Relaxed structures from a DFT study of Al on Si's site next to C on N's site in Si3N4 (P63/m); on the N site with 3 Si at 1.73 Å

They can include metastable forms, forms that only their symmetry keeps from distorting, and reference structures, such as a clean host or a free molecule. Many lattices were held, and may come from another functional. Learned potentials proposed many of the starting structures, and made any amorphous part.

A supercell with the defect (1 Al, 1 C, 95 N and 71 Si atoms), relaxed in r2SCAN:
168
Lattice="0 -13.173 0 11.4082 -6.5865 0 -3.8027 6.5865 11.6245" pbc="T T T"
N 8.665 -15.382 0.715
Si 10.037 -14.33 0.721
N 5.238 -12.934 0.727
N 1.39 -11.151 0.714
N 8.97 -11.213 0.723
Si -0.205 -10.497 0.722
Si 7.393 -10.497 0.72
N 0.001 -8.783 0.729
N 7.608 -8.785 0.718
N 4.82 -8.732 0.727
Si 1.589 -8.114 0.725
Si 9.202 -8.116 0.719
Si 6.237 -7.742 0.721
N 1.365 -6.398 0.718
N 9.033 -6.389 0.724
N 5.199 -4.697 0.722
N 0.925 -2.219 0.717
Si 5.464 -14.652 0.813
Si 3.612 -3.998 0.811
Al 2.362 -1.104 0.76
C 3.862 -2.244 1.379
N 10.405 -17.589 2.185
Si 7.902 -15.867 2.188
N 6.405 -15.044 2.205
N 9.982 -13.389 2.18
Si 5.168 -11.982 2.173
Si 9.795 -11.666 2.18
Si 2.197 -11.579 2.195
N 6.584 -10.983 2.18
N 3.804 -10.934 2.185
Si 4.017 -9.227 2.182
N 10.01 -8.576 2.188
N 2.429 -8.536 2.186
N 6.227 -6.804 2.186
Si 1.325 -5.49 2.19
Si 9.013 -5.447 2.181
Si 6.054 -5.087 2.17
N 2.781 -4.588 2.201
N -0.023 -4.421 2.2
N 7.634 -4.399 2.182
Si 0.185 -2.701 2.156
N 2.302 -13.25 2.256
N 3.825 -2.211 3.094
Si 5.48 -14.65 3.576
Si 10.04 -14.322 3.641
N 5.199 -12.956 3.627
N 8.969 -11.213 3.636
Si -0.218 -10.485 3.648
Si 7.393 -10.498 3.634
N -0.001 -8.777 3.64
N 7.605 -8.786 3.647
N 4.818 -8.744 3.643
Si 1.59 -8.122 3.649
Si 9.195 -8.112 3.636
Si 6.232 -7.745 3.64
N 9.026 -6.386 3.64
N 5.203 -4.613 3.621
Si 3.596 -4.001 3.572
N 1.025 -2.203 3.619
Si 2.349 -1.096 3.565
N 8.677 -15.385 3.656
N 1.382 -11.12 3.663
N 1.366 -6.408 3.658
N 2.793 -4.39 5.049
Si 5.182 -12.009 5.086
Si 2.213 -11.65 5.079
N 3.804 -10.976 5.09
N 6.584 -10.995 5.086
Si 4.012 -9.257 5.094
N 2.429 -8.555 5.104
N -1.411 -6.789 5.089
N 6.198 -6.793 5.091
Si 1.373 -5.431 5.081
Si 8.993 -5.435 5.092
Si -1.595 -5.066 5.086
Si 6.022 -5.074 5.086
N -0.001 -4.389 5.09
N 7.607 -4.397 5.084
Si 0.209 -2.676 5.079
Si 7.822 -2.687 5.079
N -1.373 -1.969 5.088
N 6.212 -1.98 5.053
N 2.411 -0.224 5.064
N -1.019 2.176 5.101
N 3.803 -2.196 6.423
N 8.608 -15.342 6.531
N 5.216 -12.965 6.532
N 1.372 -11.222 6.539
N 8.98 -11.201 6.536
Si 7.396 -10.496 6.539
N 7.605 -8.779 6.539
Si 9.198 -8.103 6.543
Si -1.39 -7.742 6.537
Si 6.221 -7.744 6.545
N 1.429 -6.372 6.537
N 9.021 -6.377 6.548
N 5.179 -4.619 6.53
Si 3.6 -3.916 6.515
N 1.016 -2.178 6.534
Si 5.395 -1.512 6.515
Si 2.412 -1.16 6.518
Si -0.207 -10.5 6.554
N -0.002 -8.781 6.561
N 4.814 -8.759 6.55
Si 1.591 -8.101 6.554
Si 5.187 -12.014 7.99
N 3.799 -10.979 7.992
N 6.584 -10.991 7.99
Si 4 -9.261 8.002
N 2.41 -8.562 8.017
N -1.41 -6.796 7.979
N 6.19 -6.792 7.994
Si 1.387 -5.426 7.99
Si -1.593 -5.069 7.991
Si 6.015 -5.069 7.99
N 0.002 -4.392 7.99
N 2.786 -4.398 7.968
N 7.604 -4.39 7.982
Si 0.205 -2.674 7.991
Si 7.809 -2.671 7.989
N -1.376 -1.964 7.994
N 6.216 -1.976 7.967
N 2.405 -0.215 7.973
Si -2.416 1.164 8.002
Si 2.21 1.51 7.99
N -1.014 2.191 8.015
Si 7.399 -10.489 9.441
N 7.598 -8.769 9.445
Si 6.21 -7.74 9.448
N 1.432 -6.371 9.445
N -2.421 -4.58 9.43
N 5.171 -4.624 9.437
Si 3.594 -3.913 9.43
N 1.015 -2.165 9.438
N 3.8 -2.2 9.394
Si -2.212 -1.51 9.448
Si 5.386 -1.52 9.426
Si 2.424 -1.164 9.427
N 5.216 0.205 9.437
N 1.375 1.955 9.448
N -2.799 4.413 9.438
N -0.007 -8.776 9.549
N 4.801 -8.757 9.455
Si 1.586 -8.095 9.481
Si -1.402 -7.72 9.455
N -2.377 0.218 9.453
Si -0.205 2.675 9.48
N -1.386 -6.739 10.829
Si 5.196 -12.024 10.895
N 3.807 -10.988 10.898
N 6.594 -11.001 10.892
Si 4.008 -9.273 10.911
N 2.407 -8.566 10.944
N 6.181 -6.794 10.898
Si 1.38 -5.413 10.894
Si -1.582 -5.052 10.884
Si 6.007 -5.072 10.893
N 0.01 -4.366 10.899
N 2.785 -4.395 10.885
N 7.594 -4.403 10.875
Si 0.213 -2.656 10.898
Si 7.791 -2.68 10.896
N -1.371 -1.956 10.897
N 6.199 -1.988 10.873
N 2.423 -0.224 10.879
Si -2.426 1.165 10.911
Si 2.224 1.492 10.89
N -1.005 2.19 10.945
